Relaxed structures from a DFT study of the ligand transfer F* + SiCl3(CH3) → Cl* + SiFCl2(CH3), which hands Cl to a top Al atom (originally bonded to 6 F) on α-AlF3(01-12) at its sixfold site

They can include metastable forms and reference structures, such as a clean host or a free molecule. Learned potentials proposed many of the starting structures, and made any amorphous part.

A slab (Al48CCl3F144H3Si), relaxed in r2SCAN+rVV10 with the first 56 atoms held:
200
Lattice="13.872 0 0 0.5614 13.8607 0 0 0 27.5" pbc="T T F"
F 6.68 0.451 6
F 13.616 0.451 6.001
F 3.353 3.916 6
F 10.285 3.914 6.001
F 6.958 7.379 6.001
F 13.898 7.383 6
F 3.633 10.847 6
F 10.57 10.849 6
F 1.965 0.369 7.363
F 8.901 0.369 7.363
F 3.991 1.794 7.396
F 10.927 1.794 7.397
F 5.574 3.834 7.363
F 12.509 3.834 7.362
F 0.663 5.26 7.395
F 7.6 5.259 7.396
F 2.246 7.3 7.363
F 9.181 7.299 7.362
F 4.272 8.725 7.396
F 11.207 8.725 7.395
F 5.854 10.765 7.363
F 12.791 10.765 7.363
F 0.944 12.19 7.396
F 7.88 12.19 7.396
Al 0.153 0.141 7.579
Al 7.089 0.141 7.579
Al 3.762 3.606 7.579
Al 10.697 3.606 7.58
Al 0.434 7.072 7.579
Al 7.37 7.071 7.579
Al 4.042 10.536 7.579
Al 10.978 10.537 7.579
Al 3.605 0.18 7.966
Al 10.541 0.18 7.967
Al 0.277 3.646 7.966
Al 7.214 3.645 7.967
Al 3.886 7.111 7.966
Al 10.822 7.111 7.965
Al 0.559 10.576 7.966
Al 7.494 10.576 7.966
F 6.93 1.913 8.076
F 13.866 1.913 8.076
F 2.002 3.298 8.083
F 8.938 3.297 8.086
F 3.603 5.378 8.076
F 10.539 5.378 8.075
F 5.611 6.763 8.085
F 12.546 6.763 8.082
F 7.211 8.843 8.075
F 14.147 8.843 8.077
F 2.283 10.227 8.084
F 9.219 10.228 8.083
F 3.883 12.308 8.076
F 10.819 12.308 8.077
F 5.891 13.693 8.084
F 12.827 13.693 8.084
F 4.143 3.339 9.421
F 11.074 3.34 9.424
F 0.813 6.802 9.418
F 7.748 6.805 9.424
F 4.422 10.267 9.424
F 11.357 10.267 9.42
F 8.034 13.733 9.418
F 1.077 13.751 9.457
F 3.292 0.604 9.613
F 10.244 0.61 9.617
F 6.9 4.072 9.615
F 13.836 4.054 9.617
F 3.574 7.537 9.615
F 10.506 7.534 9.614
F 7.18 10.999 9.615
F 14.119 10.997 9.616
F 5.46 0.597 10.864
F 12.402 0.603 10.935
F 0.665 2.008 10.937
F 7.605 2.019 10.876
F 2.129 4.06 10.868
F 9.064 4.065 10.878
F 4.277 5.483 10.878
F 11.209 5.482 10.88
F 5.739 7.529 10.878
F 12.671 7.528 10.872
F 0.95 8.943 10.873
F 7.885 8.947 10.884
F 2.413 10.989 10.881
F 9.346 10.992 10.873
F 4.566 12.407 10.875
F 11.495 12.411 10.877
Al 7.21 0.278 11.131
Al 3.88 3.741 11.137
Al 10.816 3.742 11.141
Al 0.553 7.206 11.133
Al 7.489 7.207 11.14
Al 4.163 10.673 11.141
Al 11.1 10.671 11.134
Al 0.28 0.269 11.213
Al 3.747 0.277 11.345
Al 10.684 0.281 11.35
Al 4.025 7.21 11.35
Al 10.96 7.21 11.348
Al 7.633 10.677 11.35
Al 0.416 3.743 11.352
Al 7.351 3.746 11.351
Al 0.698 10.669 11.352
F 3.499 2.042 11.611
F 10.425 2.045 11.618
F 5.598 3.423 11.611
F 12.53 3.428 11.616
F 7.102 5.51 11.616
F 14.036 5.51 11.601
F 2.271 6.886 11.61
F 9.206 6.887 11.612
F 3.777 8.974 11.617
F 10.709 8.973 11.612
F 12.814 10.343 11.609
F 5.881 10.351 11.615
F 7.386 12.44 11.612
F 14.318 12.42 11.629
F 2.569 13.799 11.617
F 9.489 13.816 11.6
F 6.9 0.746 12.861
F 3.575 4.217 12.869
F 10.501 4.209 12.876
F 7.185 7.672 12.879
F 14.114 7.673 12.865
F 3.858 11.139 12.881
F 10.785 11.136 12.867
F 13.894 0.67 12.976
F 11.061 0.002 13.067
F 0.818 3.501 13.062
F 7.738 3.475 13.072
F 4.42 6.942 13.069
F 11.346 6.932 13.068
F 1.091 10.378 13.069
F 8.021 10.406 13.071
F 4.715 13.856 13.057
F 2.153 0.638 14.427
F 9.054 0.65 14.361
F 4.282 2.149 14.358
F 11.2 2.152 14.435
F 5.729 4.102 14.433
F 12.657 4.131 14.405
F 0.958 5.613 14.379
F 7.871 5.609 14.422
F 2.404 7.57 14.407
F 9.336 7.562 14.429
F 4.547 9.08 14.419
F 11.485 9.065 14.396
F 6.01 11.034 14.433
F 12.938 11.02 14.412
F 1.206 12.499 14.431
F 8.181 12.538 14.41
Al 7.32 0.415 14.505
Al 3.985 3.88 14.516
Al 10.921 3.89 14.523
Al 0.661 7.339 14.509
Al 7.592 7.347 14.528
Al 4.263 10.819 14.532
Al 11.198 10.801 14.51
Al 0.406 0.39 14.708
Al 3.907 0.409 14.886
Al 10.801 0.398 14.879
Al 0.558 3.877 14.89
Al 7.492 3.859 14.917
Al 4.162 7.33 14.909
Al 11.106 7.325 14.909
Al 0.833 10.776 14.907
Al 7.778 10.795 14.912
F 5.702 0.071 15.061
F 12.57 0.091 15.109
F 0.21 2.116 15.077
F 7.191 2.054 15.128
F 2.363 3.55 15.095
F 9.293 3.56 15.097
F 3.856 5.529 15.121
F 10.784 5.531 15.14
F 5.963 7.028 15.101
F 12.905 7.008 15.084
F 0.528 8.976 15.118
F 7.466 8.994 15.132
F 2.638 10.489 15.116
F 9.577 10.469 15.092
F 11.059 12.446 15.116
F 4.142 12.466 15.141
F 10.438 0.764 16.468
F 3.73 0.87 16.475
F 0.286 4.34 16.467
F 7.213 4.269 16.504
F 3.867 7.742 16.493
F 10.832 7.756 16.492
F 0.497 11.109 16.508
F 7.508 11.218 16.497
Cl 1.007 0.07 17.079
H 12.109 12.946 17.607
Cl 12.657 2.212 18.276
H 13.226 11.906 18.535
C 12.714 12.868 18.509
Si 13.383 0.353 18.565
H 12.055 12.963 19.375
Cl 0.608 0.306 20.267

A slab (Al48CCl3F144H3Si), relaxed in r2SCAN+rVV10 with the first 56 atoms held:
200
Lattice="13.872 0 0 0.5614 13.8607 0 0 0 27.5" pbc="T T F"
F 6.68 0.451 6
F 13.616 0.451 6.001
F 3.353 3.916 6
F 10.285 3.914 6.001
F 6.958 7.379 6.001
F 13.898 7.383 6
F 3.633 10.847 6
F 10.57 10.849 6
F 1.965 0.369 7.363
F 8.901 0.369 7.363
F 3.991 1.794 7.396
F 10.927 1.794 7.397
F 5.574 3.834 7.363
F 12.509 3.834 7.362
F 0.663 5.26 7.395
F 7.6 5.259 7.396
F 2.246 7.3 7.363
F 9.181 7.299 7.362
F 4.272 8.725 7.396
F 11.207 8.725 7.395
F 5.854 10.765 7.363
F 12.791 10.765 7.363
F 0.944 12.19 7.396
F 7.88 12.19 7.396
Al 0.153 0.141 7.579
Al 7.089 0.141 7.579
Al 3.762 3.606 7.579
Al 10.697 3.606 7.58
Al 0.434 7.072 7.579
Al 7.37 7.071 7.579
Al 4.042 10.536 7.579
Al 10.978 10.537 7.579
Al 3.605 0.18 7.966
Al 10.541 0.18 7.967
Al 0.277 3.646 7.966
Al 7.214 3.645 7.967
Al 3.886 7.111 7.966
Al 10.822 7.111 7.965
Al 0.559 10.576 7.966
Al 7.494 10.576 7.966
F 6.93 1.913 8.076
F 13.866 1.913 8.076
F 2.002 3.298 8.083
F 8.938 3.297 8.086
F 3.603 5.378 8.076
F 10.539 5.378 8.075
F 5.611 6.763 8.085
F 12.546 6.763 8.082
F 7.211 8.843 8.075
F 14.147 8.843 8.077
F 2.283 10.227 8.084
F 9.219 10.228 8.083
F 3.883 12.308 8.076
F 10.819 12.308 8.077
F 5.891 13.693 8.084
F 12.827 13.693 8.084
F 4.139 3.339 9.424
F 11.079 3.334 9.417
F 0.813 6.802 9.423
F 7.748 6.804 9.421
F 4.424 10.269 9.418
F 1.097 13.734 9.42
F 8.028 13.736 9.424
F 11.339 10.285 9.457
F 3.292 0.607 9.614
F 10.224 0.592 9.616
F 6.897 4.068 9.615
F 13.838 4.071 9.615
F 3.572 7.533 9.615
F 10.511 7.535 9.614
F 7.201 11.002 9.618
F 14.119 11 9.615
F 5.456 0.601 10.876
F 12.392 0.593 10.866
F 0.668 2.017 10.876
F 7.601 2.016 10.883
F 2.131 4.063 10.881
F 9.064 4.059 10.87
F 4.276 5.481 10.883
F 11.214 5.477 10.867
F 5.737 7.526 10.876
F 12.677 7.524 10.878
F 0.959 8.942 10.878
F 7.887 8.945 10.882
F 2.413 10.994 10.867
F 9.356 10.998 10.942
F 4.557 12.414 10.876
F 11.491 12.404 10.928
Al 0.272 0.275 11.133
Al 7.207 0.276 11.14
Al 3.882 3.742 11.141
Al 10.817 3.74 11.13
Al 0.555 7.207 11.141
Al 7.491 7.206 11.138
Al 4.162 10.673 11.133
Al 11.106 10.665 11.214
Al 3.744 0.281 11.349
Al 10.678 0.276 11.346
Al 7.352 3.744 11.35
Al 10.962 7.205 11.348
Al 0.702 10.672 11.348
Al 0.417 3.745 11.35
Al 4.024 7.211 11.35
Al 7.635 10.676 11.357
F 3.494 2.044 11.616
F 10.431 2.042 11.602
F 5.598 3.421 11.613
F 12.535 3.42 11.609
F 7.102 5.506 11.612
F 14.04 5.508 11.618
F 2.272 6.884 11.613
F 9.207 6.877 11.607
F 3.775 8.974 11.612
F 10.712 8.956 11.632
F 12.834 10.334 11.617
F 5.877 10.351 11.599
F 7.376 12.442 11.616
F 14.325 12.438 11.612
F 2.551 13.82 11.611
F 9.484 13.822 11.616
F 6.895 0.744 12.877
F 13.833 0.753 12.865
F 3.579 4.207 12.88
F 10.506 4.207 12.86
F 7.176 7.663 12.872
F 14.122 7.675 12.881
F 3.851 11.14 12.865
F 10.861 11.08 12.976
F 4.138 0.009 13.068
F 11.077 0.019 13.059
F 0.809 3.474 13.07
F 7.739 3.472 13.071
F 4.409 6.938 13.07
F 11.361 6.911 13.062
F 1.107 10.395 13.063
F 8.001 10.399 13.071
F 2.125 0.644 14.403
F 9.051 0.653 14.416
F 4.268 2.145 14.418
F 11.219 2.142 14.354
F 5.731 4.098 14.438
F 12.668 4.093 14.419
F 0.936 5.612 14.422
F 7.879 5.601 14.419
F 2.398 7.566 14.431
F 9.331 7.559 14.386
F 11.478 9.035 14.429
F 4.56 9.071 14.406
F 6.002 11.04 14.379
F 12.982 11.04 14.429
F 1.24 12.546 14.374
F 8.147 12.547 14.43
Al 0.385 0.417 14.505
Al 7.307 0.418 14.524
Al 3.987 3.882 14.528
Al 10.924 3.869 14.502
Al 7.592 7.34 14.52
Al 0.653 7.353 14.532
Al 4.271 10.81 14.51
Al 11.235 10.785 14.709
Al 3.882 0.396 14.909
Al 10.822 0.413 14.869
Al 0.558 3.863 14.912
Al 7.5 3.858 14.916
Al 4.168 7.33 14.913
Al 11.09 7.306 14.894
Al 0.855 10.803 14.896
Al 7.756 10.788 14.903
F 5.679 0.098 15.103
F 12.632 0.088 15.086
F 0.255 2.058 15.127
F 7.18 2.061 15.136
F 9.301 3.531 15.083
F 2.358 3.559 15.099
F 3.855 5.528 15.134
F 10.788 5.505 15.099
F 5.964 7.008 15.091
F 12.901 7.021 15.11
F 0.533 9.002 15.147
F 7.452 8.981 15.124
F 2.65 10.472 15.076
F 9.525 10.494 15.079
F 4.136 12.455 15.123
F 11.061 12.509 15.117
F 3.577 0.807 16.492
F 10.585 0.886 16.455
F 0.268 4.267 16.499
F 7.231 4.269 16.504
F 10.75 7.62 16.492
F 3.888 7.754 16.496
F 7.399 11.187 16.48
F 0.667 11.272 16.488
Cl 11.704 10.28 17.08
H 12.68 13.652 17.682
Cl 9.598 12.525 18.301
H 13.762 12.461 18.461
C 12.807 12.981 18.53
Si 11.446 11.766 18.58
H 12.772 13.574 19.447
Cl 11.484 10.651 20.27

A slab (Al48CCl3F144H3Si), relaxed in r2SCAN+rVV10 with the first 56 atoms held:
200
Lattice="13.872 0 0 0.5614 13.8607 0 0 0 27.5" pbc="T T F"
F 6.68 0.451 6
F 13.616 0.451 6.001
F 3.353 3.916 6
F 10.285 3.914 6.001
F 6.958 7.379 6.001
F 13.898 7.383 6
F 3.633 10.847 6
F 10.57 10.849 6
F 1.965 0.369 7.363
F 8.901 0.369 7.363
F 3.991 1.794 7.396
F 10.927 1.794 7.397
F 5.574 3.834 7.363
F 12.509 3.834 7.362
F 0.663 5.26 7.395
F 7.6 5.259 7.396
F 2.246 7.3 7.363
F 9.181 7.299 7.362
F 4.272 8.725 7.396
F 11.207 8.725 7.395
F 5.854 10.765 7.363
F 12.791 10.765 7.363
F 0.944 12.19 7.396
F 7.88 12.19 7.396
Al 0.153 0.141 7.579
Al 7.089 0.141 7.579
Al 3.762 3.606 7.579
Al 10.697 3.606 7.58
Al 0.434 7.072 7.579
Al 7.37 7.071 7.579
Al 4.042 10.536 7.579
Al 10.978 10.537 7.579
Al 3.605 0.18 7.966
Al 10.541 0.18 7.967
Al 0.277 3.646 7.966
Al 7.214 3.645 7.967
Al 3.886 7.111 7.966
Al 10.822 7.111 7.965
Al 0.559 10.576 7.966
Al 7.494 10.576 7.966
F 6.93 1.913 8.076
F 13.866 1.913 8.076
F 2.002 3.298 8.083
F 8.938 3.297 8.086
F 3.603 5.378 8.076
F 10.539 5.378 8.075
F 5.611 6.763 8.085
F 12.546 6.763 8.082
F 7.211 8.843 8.075
F 14.147 8.843 8.077
F 2.283 10.227 8.084
F 9.219 10.228 8.083
F 3.883 12.308 8.076
F 10.819 12.308 8.077
F 5.891 13.693 8.084
F 12.827 13.693 8.084
F 4.142 3.338 9.42
F 0.815 6.802 9.42
F 7.748 6.806 9.423
F 4.42 10.27 9.424
F 11.359 10.265 9.418
F 1.094 13.732 9.424
F 8.028 13.735 9.423
F 11.061 3.355 9.454
F 3.292 0.603 9.615
F 10.229 0.603 9.616
F 6.92 4.071 9.619
F 13.841 4.07 9.614
F 3.569 7.537 9.614
F 10.505 7.522 9.615
F 7.178 10.999 9.614
F 14.118 11.001 9.615
F 5.457 0.597 10.877
F 12.397 0.593 10.876
F 0.68 2.011 10.879
F 7.607 2.016 10.885
F 2.134 4.065 10.872
F 9.075 4.067 10.944
F 4.275 5.483 10.878
F 11.211 5.474 10.925
F 5.734 7.531 10.872
F 12.673 7.523 10.865
F 0.947 8.945 10.878
F 7.882 8.948 10.881
F 2.41 10.992 10.879
F 9.344 10.992 10.87
F 4.556 12.411 10.882
F 11.494 12.407 10.872
Al 0.274 0.276 11.141
Al 7.211 0.278 11.14
Al 3.884 3.742 11.135
Al 0.551 7.204 11.133
Al 7.486 7.208 11.139
Al 4.162 10.672 11.14
Al 11.097 10.67 11.131
Al 10.827 3.735 11.207
Al 10.682 0.275 11.349
Al 0.423 3.741 11.346
Al 4.023 7.211 11.348
Al 10.958 7.207 11.347
Al 7.632 10.676 11.35
Al 3.744 0.28 11.35
Al 7.355 3.746 11.359
Al 0.697 10.674 11.35
F 3.494 2.044 11.612
F 10.433 2.027 11.629
F 5.597 3.42 11.601
F 12.556 3.402 11.614
F 7.094 5.512 11.615
F 14.043 5.506 11.614
F 2.269 6.888 11.611
F 9.202 6.892 11.615
F 3.774 8.974 11.615
F 10.71 8.973 11.601
F 12.815 10.349 11.609
F 5.878 10.352 11.613
F 7.382 12.438 11.613
F 14.321 12.437 11.617
F 2.552 13.814 11.613
F 9.488 13.808 11.608
F 6.894 0.737 12.876
F 13.838 0.741 12.88
F 3.582 4.208 12.871
F 7.168 7.679 12.873
F 14.109 7.675 12.867
F 3.856 11.137 12.879
F 10.786 11.13 12.863
F 10.589 4.151 12.965
F 4.13 0.006 13.07
F 0.83 3.468 13.063
F 7.708 3.468 13.076
F 4.415 6.94 13.067
F 11.36 6.959 13.06
F 1.089 10.4 13.07
F 8.02 10.406 13.07
F 11.644 13.846 13.062
F 2.115 0.629 14.422
F 9.052 0.635 14.376
F 4.274 2.139 14.402
F 11.214 2.108 14.434
F 5.726 4.102 14.438
F 12.706 4.114 14.429
F 0.952 5.614 14.404
F 7.866 5.618 14.409
F 2.399 7.573 14.401
F 9.326 7.587 14.399
F 4.544 9.075 14.419
F 11.493 9.072 14.392
F 6.008 11.029 14.428
F 12.946 11.022 14.413
F 1.215 12.537 14.417
F 8.158 12.538 14.423
Al 0.369 0.415 14.53
Al 7.313 0.417 14.524
Al 3.991 3.877 14.518
Al 0.657 7.348 14.508
Al 7.585 7.349 14.518
Al 4.265 10.813 14.528
Al 11.2 10.803 14.508
Al 10.966 3.858 14.692
Al 3.884 0.398 14.91
Al 10.81 0.38 14.896
Al 0.575 3.858 14.892
Al 7.495 3.863 14.914
Al 4.159 7.326 14.907
Al 11.091 7.338 14.878
Al 0.835 10.792 14.911
Al 7.775 10.792 14.915
F 5.682 0.086 15.093
F 12.619 0.086 15.113
F 0.253 2.063 15.138
F 7.179 2.056 15.143
F 2.368 3.542 15.084
F 9.264 3.548 15.056
F 3.847 5.526 15.119
F 10.775 5.574 15.097
F 5.956 7.026 15.098
F 12.904 7.025 15.097
F 0.532 8.988 15.128
F 7.458 8.992 15.132
F 2.636 10.49 15.099
F 9.576 10.471 15.088
F 11.068 12.439 15.099
F 4.137 12.458 15.132
F 10.453 0.696 16.489
F 3.593 0.824 16.49
F 0.363 4.295 16.492
F 7.214 4.293 16.497
F 3.849 7.733 16.49
F 10.805 7.774 16.467
F 0.54 11.196 16.496
F 7.495 11.204 16.501
Cl 11.311 3.384 17.135
H 13.624 6.083 17.742
H 11.962 6.72 17.939
C 12.756 6.126 18.395
Si 12.18 4.436 18.771
H 13.038 6.588 19.343
Cl 13.622 3.195 19.456
Cl 10.647 4.471 20.101
